Relaxed structures from a DFT study of Cd on Zn's site at the I1 stacking fault on (0001) in ZnO (P63mc)

They can include metastable forms and reference structures, such as a clean host or a free molecule. Learned potentials proposed many of the starting structures, and made any amorphous part.

A guest at one site (CdO108Zn107), relaxed in r2SCAN:
216
Lattice="9.7068 -5.6042 0 0 11.2085 0 -1.6178 0.934 23.4646" pbc="T T T"
O 4.853 -2.802 1.965
O 8.091 -2.805 1.97
O -0.001 0.002 1.969
O 3.236 0.002 1.969
O 6.47 0 1.961
O 1.617 2.802 1.972
O 4.851 2.8 1.969
O 8.088 2.802 1.965
O 0.002 5.603 1.971
O 3.232 5.603 1.969
O 6.47 5.604 1.963
O 1.617 8.406 1.963
Zn 4.855 -0.934 2.59
Zn 8.087 -0.934 2.588
Zn 0.001 1.869 2.603
Zn 3.234 1.869 2.603
Zn 6.472 1.866 2.59
Zn 1.617 4.668 2.603
Zn 4.854 4.67 2.588
Zn 8.087 4.67 2.59
Zn 0 7.474 2.591
Zn 3.234 7.473 2.59
Zn 6.469 7.47 2.591
Zn 1.617 10.273 2.588
O 4.857 -0.935 4.565
O 8.085 -0.932 4.563
O 0.003 1.87 4.582
O 3.232 1.87 4.582
O 6.474 1.865 4.565
O 1.618 4.666 4.582
O 4.857 4.672 4.563
O 8.085 4.669 4.565
O 0.001 7.476 4.566
O 3.234 7.476 4.565
O 6.468 7.469 4.566
O 1.618 10.27 4.563
Zn 4.853 -2.802 5.196
Zn 8.081 -2.799 5.187
Zn 3.236 -0.008 5.187
Zn 6.47 0 5.201
Zn 1.618 2.802 5.222
Zn 4.86 2.805 5.187
Zn 8.089 2.802 5.196
Zn -0.007 5.608 5.187
Zn 3.242 5.609 5.187
Zn 6.471 5.604 5.201
Zn 1.618 8.406 5.201
Zn -0.001 11.2 5.187
O 4.853 -2.802 7.169
O 8.072 -2.793 7.161
O 3.236 -0.019 7.161
O 6.469 0.001 7.177
O 1.617 2.802 7.214
O 4.87 2.811 7.161
O 8.089 2.802 7.169
O -0.016 5.614 7.161
O 3.251 5.614 7.161
O 6.473 5.605 7.177
O 1.617 8.404 7.177
O -0.001 11.189 7.161
Zn 4.855 -0.939 7.805
Zn 8.087 -0.933 7.806
Zn -0.03 1.851 7.768
Zn 3.265 1.851 7.769
Zn 6.476 1.868 7.805
Zn 1.617 4.704 7.768
Zn 4.855 4.671 7.806
Zn 8.086 4.665 7.805
Zn -0.003 7.476 7.805
Zn 3.238 7.476 7.805
Zn 6.465 7.472 7.805
Zn 1.617 10.272 7.806
O -0.157 1.777 9.728
O 3.392 1.777 9.728
O 1.618 4.851 9.728
O 4.88 -0.955 9.782
O 1.618 -0.927 9.787
O 8.095 -0.938 9.787
O 6.503 1.855 9.782
O 8.062 4.649 9.782
O 4.847 4.666 9.787
O -0.005 7.506 9.781
O 3.24 7.506 9.781
O 6.439 7.459 9.781
Zn 4.853 -2.802 10.432
Zn 8.037 -2.802 10.421
Zn 3.261 -0.045 10.422
Zn 6.475 -0.003 10.418
Cd 1.618 2.802 10.415
Zn 4.905 2.803 10.422
Zn 8.089 2.802 10.432
Zn -0.026 5.648 10.421
Zn 3.262 5.648 10.421
Zn 6.467 5.602 10.418
Zn 1.618 8.411 10.418
Zn -0.025 11.164 10.421
O 4.853 -2.802 12.414
O 8.085 -2.798 12.406
O 3.233 -0.006 12.406
O 6.468 0.002 12.404
O 4.857 2.806 12.406
O 8.089 2.802 12.414
O -0.006 5.605 12.406
O 3.241 5.605 12.406
O 6.474 5.606 12.404
O 1.617 8.402 12.404
O 0.001 11.203 12.406
O 1.618 2.802 12.596
Zn 8.093 -4.668 13.035
Zn 6.467 -1.864 13.041
Zn 4.849 0.936 13.035
Zn 8.083 0.935 13.041
Zn 6.475 3.74 13.041
Zn 1.617 6.533 13.035
Zn 4.859 6.539 13.041
Zn 0.002 9.334 13.041
Zn 3.233 9.334 13.041
Zn 1.617 0.901 13.079
Zn -0.028 3.752 13.079
Zn 3.263 3.752 13.079
O 6.469 -1.868 15.017
O 4.853 0.933 15.013
O 8.087 0.935 15.017
O 6.472 3.736 15.017
O 1.617 6.538 15.013
O 4.854 6.539 15.017
O 8.088 6.537 15.013
O -0.001 9.338 15.017
O 3.235 9.338 15.017
O 1.617 0.917 15.052
O -0.015 3.744 15.052
O 3.249 3.744 15.052
Zn 4.853 -2.803 15.646
Zn 6.471 -0.001 15.645
Zn 1.617 2.802 15.633
Zn 8.089 2.801 15.646
Zn 6.471 5.604 15.646
Zn 1.617 8.406 15.646
Zn 8.079 -2.808 15.657
Zn 3.244 -0.006 15.657
Zn 4.862 2.797 15.657
Zn -0.001 5.614 15.657
Zn 3.235 5.614 15.657
Zn -0.009 11.202 15.657
O 4.853 -2.803 17.622
O 8.085 -2.805 17.631
O 3.239 -0.003 17.631
O 6.471 -0.001 17.621
O 1.617 2.802 17.619
O 4.857 2.799 17.631
O 8.089 2.801 17.622
O -0.001 5.608 17.631
O 3.235 5.608 17.631
O 6.471 5.604 17.622
O 1.617 8.406 17.622
O -0.004 11.205 17.631
Zn 1.617 0.935 18.245
Zn 0.001 3.735 18.245
Zn 3.233 3.735 18.245
Zn 6.469 -1.867 18.253
Zn 4.855 0.932 18.257
Zn 8.086 0.934 18.253
Zn 6.473 3.737 18.253
Zn 1.617 6.54 18.257
Zn 4.855 6.539 18.254
Zn 8.086 6.537 18.257
Zn 0 9.337 18.254
Zn 3.235 9.337 18.253
O 8.088 -4.671 20.231
O 6.47 -1.868 20.228
O 1.617 0.934 20.223
O 4.854 0.933 20.232
O 8.088 0.933 20.228
O -0.001 3.736 20.224
O 3.234 3.736 20.223
O 6.472 3.736 20.228
O 1.617 6.538 20.231
O 4.854 6.538 20.229
O 0 9.339 20.229
O 3.235 9.339 20.228
Zn 4.853 -2.802 20.855
Zn 8.09 -2.801 20.854
Zn 0.001 0 20.853
Zn 3.233 0 20.851
Zn 6.472 -0.001 20.858
Zn 1.617 2.802 20.851
Zn 4.852 2.803 20.851
Zn 8.088 2.801 20.855
Zn -0.001 5.602 20.854
Zn 3.235 5.602 20.853
Zn 6.471 5.604 20.856
Zn 1.617 8.405 20.856
O 4.854 -2.802 22.83
O 8.09 -2.802 22.83
O 0 0.001 22.83
O 3.233 0 22.828
O 6.472 -0.001 22.833
O 1.616 2.802 22.828
O 4.852 2.803 22.828
O 8.088 2.8 22.83
O -0.001 5.602 22.83
O 3.234 5.603 22.83
O 6.472 5.604 22.831
O 1.618 8.405 22.831
Zn 3.235 -1.868 23.454
Zn 6.472 -1.87 23.459
Zn -1.618 0.935 23.457
Zn 1.617 0.936 23.457
Zn 4.852 0.934 23.451
Zn 0 3.735 23.46
Zn 3.233 3.735 23.457
Zn 6.47 3.735 23.454
Zn -1.616 6.537 23.459
Zn 1.616 6.536 23.457
Zn 4.852 6.538 23.452
Zn -0.001 9.34 23.452

A guest at one site (CdO108Zn107), relaxed in r2SCAN:
216
Lattice="9.7068 -5.6042 0 0 11.2085 0 -1.6178 0.934 23.4646" pbc="T T T"
Zn 8.089 2.803 -0.002
Zn 3.235 5.604 -0.002
O 4.854 -2.801 1.97
O 8.09 -2.803 1.972
O 0 0 1.972
O 3.236 0 1.97
O 6.471 -0.001 1.97
O 1.618 2.802 1.972
O 4.852 2.801 1.969
O 8.089 2.803 1.973
O 0.001 5.604 1.972
O 3.235 5.604 1.973
O 6.471 5.604 1.972
O 1.618 8.408 1.969
Zn 6.471 -3.736 2.596
Zn 1.618 -0.934 2.598
Zn 4.853 -0.934 2.598
Zn 8.089 -0.934 2.596
Zn 0.001 1.868 2.599
Zn 3.236 1.867 2.598
Zn 6.47 1.868 2.594
Zn 1.618 4.67 2.6
Zn 4.853 4.669 2.596
Zn 8.089 4.671 2.6
Zn 0.001 7.473 2.596
Zn 3.235 7.474 2.594
O 6.473 -3.736 4.571
O 1.618 -0.934 4.575
O 4.854 -0.934 4.574
O 8.09 -0.935 4.571
O 0 1.868 4.576
O 3.236 1.868 4.575
O 6.469 1.868 4.57
O 1.618 4.671 4.576
O 4.853 4.668 4.571
O 8.089 4.67 4.576
O 0.001 7.474 4.571
O 3.235 7.474 4.57
Zn 8.089 -2.802 5.201
Zn 0 0 5.201
Zn 3.236 0 5.201
Zn 6.474 0.001 5.197
Zn 1.618 2.802 5.201
Zn 4.854 2.802 5.202
Zn 8.088 2.799 5.197
Zn -0.002 5.607 5.197
Zn 3.238 5.607 5.197
Zn 6.468 5.605 5.197
Zn 1.618 8.406 5.202
Zn 4.854 8.403 5.197
O 8.089 -2.802 7.178
O 3.238 -0.002 7.178
O 6.48 0.001 7.171
O 1.618 2.805 7.179
O 4.854 2.802 7.178
O 8.086 2.794 7.171
O -0.005 5.611 7.172
O 3.241 5.611 7.171
O 6.463 5.605 7.172
O 1.618 8.406 7.178
O 4.857 8.398 7.171
O -0.002 11.207 7.179
Zn 4.864 -0.94 7.784
Zn 8.093 -0.935 7.809
Zn -0.001 1.868 7.802
Zn 3.237 1.868 7.802
Zn 6.469 1.865 7.809
Zn 1.618 4.682 7.784
Zn 4.85 4.669 7.809
Zn 8.079 4.664 7.784
Zn -0.001 7.476 7.809
Zn 3.237 7.475 7.809
Zn 6.474 7.469 7.809
Zn 1.618 10.273 7.802
O 4.884 -0.952 9.754
O 1.618 -0.928 9.781
O 8.103 -0.94 9.786
O 0.006 1.865 9.781
O 3.231 1.865 9.78
O 6.46 1.859 9.786
O 1.618 4.705 9.754
O 4.84 4.665 9.786
O 8.059 4.652 9.754
O -0.002 7.487 9.786
O 3.238 7.486 9.786
O 6.483 7.463 9.786
Zn 4.867 -2.806 10.414
Zn 8.097 -2.807 10.421
Zn 3.266 -0.017 10.368
Zn 6.481 -0.01 10.414
Zn 1.619 2.837 10.368
Zn 4.846 2.798 10.421
Zn 8.076 2.798 10.413
Zn 0.004 5.617 10.413
Zn 3.233 5.617 10.414
Zn 6.462 5.594 10.413
Zn 1.618 8.415 10.421
Zn -0.03 11.191 10.367
O 3.391 -0.089 12.332
O 1.619 2.979 12.332
O -0.155 11.118 12.331
O 8.1 -2.809 12.407
O 6.504 -0.017 12.395
O 4.843 2.796 12.407
O 8.059 2.782 12.394
O -0.001 5.64 12.394
O 3.238 5.64 12.395
O 6.439 5.587 12.394
O 1.618 8.418 12.407
O 4.884 8.386 12.395
Zn 6.481 -1.874 13.035
Cd 1.618 0.933 13.02
Zn 4.904 0.928 13.033
Zn 8.09 0.933 13.042
Zn 6.463 3.731 13.034
Zn -0.019 3.782 13.033
Zn 3.256 3.782 13.033
Zn 1.618 6.548 13.035
Zn 4.854 6.538 13.042
Zn 8.039 6.532 13.032
Zn -0.03 9.299 13.033
Zn 3.267 9.3 13.033
O 3.24 -1.869 15.012
O 6.475 -1.871 15.014
O 4.857 0.93 15.012
O 8.089 0.934 15.019
O 0.002 3.74 15.012
O 3.234 3.74 15.012
O 6.468 3.734 15.014
O 1.618 6.542 15.014
O 4.853 6.538 15.019
O 8.086 6.534 15.012
O -0.004 9.339 15.012
O 1.618 0.934 15.196
Zn 4.859 -2.804 15.647
Zn 8.094 -2.805 15.642
Zn 6.475 -0.004 15.647
Zn 4.848 2.799 15.642
Zn 8.084 2.801 15.647
Zn 0.002 5.609 15.647
Zn 3.234 5.609 15.647
Zn 6.468 5.6 15.647
Zn 1.618 8.412 15.643
Zn 3.263 -0.016 15.684
Zn 1.618 2.833 15.684
Zn -0.027 11.192 15.684
O 4.855 -2.804 17.623
O 8.089 -2.802 17.62
O 6.473 -0.001 17.623
O 4.853 2.802 17.621
O 8.088 2.801 17.623
O 0 5.606 17.623
O 3.236 5.606 17.623
O 6.47 5.604 17.622
O 1.618 8.406 17.621
O 3.249 -0.008 17.657
O 1.618 2.818 17.656
O -0.014 11.2 17.656
Zn 1.618 0.934 18.24
Zn 8.08 -4.666 18.263
Zn 6.471 -1.868 18.251
Zn 4.863 0.938 18.263
Zn 8.089 0.934 18.252
Zn -0.008 3.741 18.263
Zn 3.244 3.741 18.263
Zn 6.471 3.736 18.251
Zn 1.618 6.538 18.251
Zn 4.854 6.538 18.252
Zn 0 9.33 18.263
Zn 3.236 9.33 18.263
O 8.085 -4.668 20.237
O 6.471 -1.868 20.227
O 1.618 0.934 20.225
O 4.857 0.936 20.237
O 8.089 0.934 20.228
O -0.004 3.738 20.237
O 3.239 3.738 20.237
O 6.471 3.736 20.227
O 1.618 6.538 20.227
O 4.853 6.538 20.228
O 0 9.336 20.237
O 3.236 9.336 20.237
Zn 4.856 -2.804 20.859
Zn 8.087 -2.801 20.863
Zn 0.001 0.001 20.852
Zn 3.234 0.001 20.851
Zn 6.473 -0.002 20.859
Zn 1.617 2.8 20.852
Zn 4.856 2.803 20.862
Zn 8.086 2.801 20.859
Zn 0 5.607 20.859
Zn 3.235 5.607 20.859
Zn 6.469 5.603 20.859
Zn 1.618 8.404 20.862
O 4.855 -2.803 22.834
O 8.089 -2.802 22.837
O 0 0.001 22.83
O 3.235 0 22.83
O 6.472 -0.001 22.834
O 1.617 2.802 22.83
O 4.854 2.803 22.837
O 8.088 2.802 22.834
O 0 5.605 22.834
O 3.235 5.606 22.834
O 6.471 5.604 22.834
O 1.618 8.405 22.837
Zn 3.236 -1.867 23.458
Zn 6.471 -1.868 23.462
Zn -1.617 0.933 23.46
Zn 1.618 0.934 23.458
Zn 4.852 0.933 23.458
Zn 0.001 3.736 23.46
Zn 3.234 3.736 23.457
Zn -1.618 6.538 23.461
Zn 4.854 6.538 23.461
Zn -0.001 9.342 23.457

A guest at one site (CdO108Zn107), relaxed in r2SCAN:
216
Lattice="9.7068 -5.6042 0 0 11.2085 0 -1.6178 0.934 23.4646" pbc="T T T"
O 8.086 -2.799 1.958
O 3.236 0.003 1.974
O 6.475 -0.002 1.955
O 1.62 2.801 1.975
O 4.851 2.801 1.974
O 8.092 2.806 1.958
O -0.004 5.605 1.958
O 3.236 5.609 1.955
O 6.476 5.605 1.958
O 1.619 8.402 1.958
O 4.852 8.402 1.958
O -0.004 11.206 1.955
Zn 6.471 -3.736 2.589
Zn 4.861 -0.939 2.58
Zn 8.089 -0.934 2.595
Zn -0.008 1.864 2.58
Zn 3.236 1.868 2.612
Zn 6.479 1.864 2.58
Zn 1.617 4.679 2.58
Zn 4.854 4.679 2.58
Zn 8.089 4.67 2.595
Zn 0 7.473 2.589
Zn 3.236 7.473 2.595
Zn 1.611 10.27 2.58
O 6.472 -3.736 4.563
O 4.871 -0.944 4.553
O 8.09 -0.934 4.571
O -0.017 1.859 4.553
O 3.236 1.868 4.604
O 6.489 1.859 4.553
O 1.618 4.69 4.553
O 4.854 4.69 4.553
O 8.088 4.67 4.571
O 0 7.473 4.563
O 3.236 7.474 4.571
O 1.601 10.264 4.553
Zn 8.084 -2.802 5.198
Zn 0 0 5.202
Zn 3.236 -0.034 5.157
Zn 6.472 0 5.202
Zn 1.588 2.82 5.157
Zn 4.884 2.82 5.157
Zn 8.095 2.802 5.199
Zn -0.002 5.609 5.198
Zn 3.236 5.605 5.202
Zn 6.474 5.609 5.199
Zn 1.616 8.402 5.198
Zn 4.856 8.402 5.199
O 3.236 -0.182 7.116
O 1.461 2.893 7.116
O 5.011 2.893 7.116
O 8.057 -2.788 7.175
O 0.01 0.006 7.183
O 6.461 0.006 7.183
O 8.121 2.816 7.175
O -0.028 5.625 7.175
O 3.236 5.592 7.183
O 6.5 5.625 7.175
O 1.614 8.371 7.175
O 4.858 8.371 7.175
Zn 6.471 -3.736 7.824
Zn 4.875 -0.98 7.814
Zn 8.082 -0.93 7.809
Zn -0.05 1.872 7.814
Cd 3.236 1.868 7.798
Zn 6.521 1.872 7.814
Zn 1.589 4.711 7.814
Zn 4.882 4.711 7.814
Zn 8.096 4.674 7.809
Zn 0 7.472 7.824
Zn 3.236 7.464 7.809
Zn 1.597 10.229 7.814
O 6.471 -3.736 9.8
O 4.852 -0.939 9.794
O 8.085 -0.932 9.79
O -0.003 1.872 9.793
O 6.475 1.872 9.794
O 1.613 4.671 9.793
O 4.859 4.671 9.794
O 8.094 4.673 9.79
O 0 7.472 9.8
O 3.236 7.467 9.79
O 1.62 10.27 9.794
O 3.236 1.868 9.973
Zn 8.085 -2.796 10.428
Zn 0.005 0.003 10.422
Zn 6.467 0.003 10.422
Zn 8.093 2.808 10.428
Zn -0.007 5.604 10.428
Zn 3.236 5.599 10.422
Zn 6.478 5.604 10.428
Zn 1.621 8.4 10.428
Zn 4.85 8.4 10.428
Zn 3.236 -0.029 10.468
Zn 1.593 2.817 10.467
Zn 4.879 2.817 10.468
O 8.085 -2.799 12.409
O 0.003 0.002 12.405
O 3.235 -0.017 12.446
O 6.467 0.002 12.405
O 1.603 2.81 12.445
O 4.868 2.81 12.446
O 8.093 2.806 12.409
O -0.006 5.606 12.409
O 3.235 5.6 12.405
O 6.476 5.606 12.409
O 1.619 8.401 12.409
O 4.852 8.401 12.409
Zn 8.094 -4.667 13.037
Zn 6.465 -1.866 13.037
Zn 1.619 0.935 13.047
Zn 4.852 0.934 13.047
Zn 8.084 0.937 13.037
Zn 3.235 3.735 13.047
Zn 1.617 6.532 13.037
Zn 4.854 6.532 13.037
Zn 0.006 9.342 13.037
Zn -0.015 3.744 13.055
Zn 6.486 3.745 13.055
Zn 3.235 9.323 13.055
O 8.09 -4.669 15.013
O 6.47 -1.868 15.013
O 1.616 0.933 15.023
O 4.854 0.933 15.024
O 8.088 0.935 15.013
O -0.005 3.739 15.027
O 3.235 3.737 15.023
O 6.476 3.739 15.028
O 1.617 6.537 15.013
O 4.854 6.536 15.013
O 0.001 9.34 15.013
O 3.235 9.334 15.028
Zn 8.085 -2.803 15.646
Zn 3.235 -0.002 15.644
Zn 6.472 -0.001 15.645
Zn 1.616 2.803 15.645
Zn 4.854 2.803 15.644
Zn 8.093 2.801 15.646
Zn -0.002 5.608 15.646
Zn 3.235 5.605 15.645
Zn 6.472 5.608 15.647
Zn 1.615 8.403 15.647
Zn 4.856 8.403 15.646
Zn -0.002 11.208 15.645
O 4.854 -2.803 17.621
O 8.088 -2.803 17.621
O -0.001 0 17.62
O 3.235 0 17.621
O 6.472 0 17.621
O 1.617 2.802 17.621
O 4.853 2.802 17.621
O 8.09 2.802 17.621
O 0 5.605 17.621
O 3.235 5.605 17.62
O 6.472 5.606 17.622
O 1.617 8.405 17.622
Zn 8.09 -4.67 18.25
Zn 3.236 -1.868 18.245
Zn 6.471 -1.868 18.248
Zn 1.618 0.935 18.247
Zn 4.853 0.934 18.246
Zn 8.089 0.934 18.248
Zn 0 3.736 18.247
Zn 3.235 3.736 18.247
Zn 6.471 3.736 18.245
Zn 1.618 6.537 18.25
Zn 4.853 6.537 18.248
Zn 0 9.341 18.248
O 8.09 -4.669 20.225
O 3.236 -1.867 20.221
O 6.472 -1.869 20.223
O 1.618 0.935 20.223
O 4.852 0.935 20.222
O 8.09 0.934 20.223
O 0.001 3.736 20.223
O 3.234 3.736 20.223
O 6.47 3.735 20.221
O 1.618 6.537 20.225
O 4.852 6.538 20.223
O 0 9.342 20.223
Zn 4.853 -2.802 20.847
Zn 3.234 0 20.849
Zn 6.471 0 20.845
Zn 4.852 2.803 20.849
Zn 8.089 2.802 20.847
Zn 6.471 5.604 20.845
Zn 1.618 8.407 20.845
Zn 8.09 -2.801 20.851
Zn 0.002 0.001 20.852
Zn 1.618 2.802 20.853
Zn 0 5.603 20.851
Zn 3.236 5.602 20.852
O 4.853 -2.802 22.822
O 8.091 -2.8 22.828
O 0.003 0.001 22.828
O 3.233 0.001 22.826
O 6.471 0 22.819
O 1.618 2.802 22.829
O 4.852 2.804 22.826
O 8.089 2.802 22.822
O -0.001 5.602 22.828
O 3.237 5.602 22.828
O 6.471 5.604 22.819
O 1.618 8.407 22.819
Zn 6.47 -1.866 23.448
Zn 4.855 0.934 23.445
Zn 8.087 0.935 23.448
Zn 6.472 3.738 23.448
Zn 1.618 6.54 23.446
Zn 4.856 6.539 23.448
Zn 8.088 6.538 23.446
Zn 0.001 9.338 23.448
Zn 3.235 9.339 23.448
Zn 1.618 0.936 23.46
Zn 0.002 3.735 23.46
Zn 3.235 3.735 23.46

A guest at one site (CdO108Zn107), relaxed in r2SCAN:
216
Lattice="9.7068 -5.6042 0 0 11.2085 0 -1.6178 0.934 23.4646" pbc="T T T"
Zn 8.087 -2.801 0.001
Zn 6.474 -0.002 0.005
Zn 9.705 0.001 0.001
Zn 8.092 2.803 0.002
Zn 3.236 5.606 0.005
Zn 6.474 5.605 0.002
Zn 9.705 5.603 0.005
Zn 1.618 8.403 0.002
Zn 4.854 8.403 0.001
O 8.089 -2.802 1.976
O 0 0 1.979
O 3.236 0 1.972
O 6.473 -0.001 1.979
O 1.618 2.802 1.972
O 4.853 2.802 1.972
O 8.09 2.803 1.977
O -0.001 5.604 1.976
O 3.236 5.604 1.979
O 6.472 5.604 1.977
O 1.618 8.405 1.977
O 4.854 8.405 1.977
Zn 6.472 -3.736 2.603
Zn 1.619 -0.934 2.601
Zn 4.852 -0.934 2.6
Zn 8.09 -0.935 2.605
Zn 0.001 1.869 2.602
Zn 3.236 1.868 2.599
Zn 6.47 1.869 2.6
Zn 1.617 4.668 2.601
Zn 4.854 4.668 2.601
Zn 8.089 4.67 2.604
Zn 0 7.471 2.603
Zn 3.236 7.472 2.604
O 6.473 -3.736 4.578
O 1.619 -0.933 4.577
O 4.853 -0.934 4.576
O 8.091 -0.935 4.58
O 0.001 1.868 4.578
O 3.236 1.868 4.576
O 6.471 1.869 4.576
O 1.618 4.669 4.578
O 4.853 4.669 4.577
O 8.09 4.67 4.579
O 0.001 7.471 4.578
O 3.236 7.471 4.579
Zn 4.854 -2.802 5.201
Zn 8.091 -2.803 5.207
Zn 0.001 0.001 5.206
Zn 3.236 0.001 5.205
Zn 6.472 0 5.2
Zn 1.619 2.802 5.204
Zn 4.853 2.801 5.205
Zn 8.089 2.801 5.202
Zn 0.002 5.603 5.207
Zn 3.235 5.603 5.205
Zn 6.471 5.604 5.202
Zn 1.618 8.407 5.202
O 4.854 -2.802 7.176
O 8.091 -2.804 7.183
O 0 0.001 7.182
O 3.237 0.001 7.181
O 6.473 -0.001 7.175
O 1.618 2.802 7.18
O 4.853 2.8 7.181
O 8.089 2.802 7.177
O 0.002 5.604 7.183
O 3.234 5.604 7.182
O 6.47 5.603 7.176
O 1.618 8.408 7.176
Zn 1.619 -0.934 7.806
Zn 4.856 -0.935 7.802
Zn 8.089 -0.934 7.806
Zn 0.003 1.869 7.811
Zn 3.234 1.869 7.811
Zn 6.473 1.866 7.802
Zn 1.618 4.668 7.811
Zn 4.854 4.67 7.806
Zn 8.087 4.669 7.803
Zn 0.001 7.475 7.803
Zn 3.235 7.474 7.802
Zn 6.47 7.47 7.803
O 1.619 -0.933 9.781
O 4.861 -0.936 9.777
O 8.091 -0.935 9.782
O 0.005 1.87 9.789
O 3.232 1.87 9.788
O 6.476 1.863 9.777
O 1.619 4.665 9.788
O 4.853 4.669 9.782
O 8.083 4.669 9.777
O 0.003 7.479 9.777
O 3.234 7.479 9.777
O 6.467 7.467 9.777
Zn 4.854 -2.802 10.41
Zn 8.083 -2.806 10.401
Zn 3.243 -0.004 10.401
Zn 6.474 -0.002 10.416
Zn 1.619 2.802 10.431
Zn 4.861 2.798 10.401
Zn 8.089 2.802 10.41
Zn 0.001 5.612 10.401
Zn 3.236 5.612 10.401
Zn 6.469 5.602 10.416
Zn 1.619 8.409 10.415
Zn -0.006 11.204 10.401
O 4.854 -2.803 12.388
O 8.073 -2.811 12.38
O 3.252 -0.011 12.379
O 6.473 -0.001 12.397
O 1.619 2.802 12.428
O 4.871 2.793 12.379
O 8.089 2.802 12.388
O -0.001 5.623 12.379
O 3.237 5.623 12.379
O 6.471 5.603 12.397
O 1.618 8.408 12.396
O -0.015 11.198 12.38
Zn 8.089 -4.671 13.028
Zn 6.466 -1.868 13.025
Zn 1.618 0.9 12.985
Zn 4.854 0.933 13.028
Zn 8.086 0.938 13.025
Zn 6.477 3.736 13.025
Zn -0.029 3.753 12.985
Zn 3.266 3.753 12.986
Zn 1.618 6.539 13.027
Zn 4.857 6.542 13.025
Zn -0.002 9.335 13.025
Zn 3.239 9.335 13.025
O 1.618 0.753 14.944
O -0.156 3.826 14.944
O 3.392 3.826 14.944
O 8.099 -4.665 15.009
O 6.44 -1.854 15.002
O 4.845 0.939 15.009
O 8.062 0.955 15.001
O 6.504 3.75 15.002
O 1.618 6.527 15.009
O 4.882 6.559 15.001
O -0.003 9.305 15.001
O 3.24 9.305 15.001
Zn 8.039 -2.799 15.64
Zn 3.258 -0.046 15.64
Zn 6.465 0.004 15.637
Cd 1.618 2.801 15.63
Zn 4.904 2.806 15.641
Zn 8.09 2.802 15.65
Zn -0.028 5.646 15.64
Zn 3.264 5.646 15.64
Zn 6.478 5.608 15.637
Zn 1.618 8.399 15.637
Zn -0.022 11.163 15.64
Zn 4.854 -2.802 15.65
O 4.854 -2.803 17.627
O 8.086 -2.8 17.62
O 3.235 -0.005 17.62
O 6.468 0.001 17.618
O 4.857 2.804 17.62
O 8.089 2.802 17.627
O -0.004 5.606 17.619
O 3.24 5.606 17.62
O 6.475 5.606 17.618
O 1.618 8.402 17.618
O 0.001 11.204 17.62
O 1.619 2.802 17.807
Zn 8.093 -4.668 18.25
Zn 4.85 0.936 18.25
Zn 1.618 6.534 18.25
Zn 6.468 -1.864 18.253
Zn 1.618 0.902 18.291
Zn 8.084 0.934 18.254
Zn 6.475 3.74 18.254
Zn -0.027 3.752 18.291
Zn 3.264 3.752 18.292
Zn 4.86 6.539 18.254
Zn 0.002 9.335 18.254
Zn 3.234 9.335 18.254
O 8.089 -4.671 20.228
O 6.47 -1.868 20.229
O 4.854 0.933 20.228
O 8.088 0.935 20.229
O 6.473 3.736 20.23
O 1.618 6.538 20.228
O 4.855 6.539 20.229
O 0 9.338 20.229
O 3.236 9.338 20.23
O 1.618 0.917 20.263
O -0.014 3.744 20.264
O 3.25 3.744 20.264
Zn 1.618 2.801 20.846
Zn 4.854 -2.803 20.859
Zn 8.08 -2.807 20.87
Zn 3.244 -0.006 20.87
Zn 6.472 -0.001 20.858
Zn 4.863 2.797 20.87
Zn 8.089 2.802 20.859
Zn 0 5.614 20.87
Zn 3.236 5.614 20.87
Zn 6.471 5.604 20.859
Zn 1.618 8.406 20.859
Zn -0.008 11.202 20.87
O 4.854 -2.803 22.835
O 8.086 -2.804 22.844
O 3.24 -0.003 22.844
O 6.472 -0.001 22.834
O 1.618 2.802 22.831
O 4.858 2.8 22.844
O 8.089 2.802 22.835
O 0 5.608 22.844
O 3.236 5.608 22.844
O 6.471 5.604 22.835
O 1.618 8.406 22.835
O -0.003 11.206 22.844
Zn 1.618 0.935 23.458
Zn 0.002 3.735 23.459
Zn 3.234 3.735 23.458
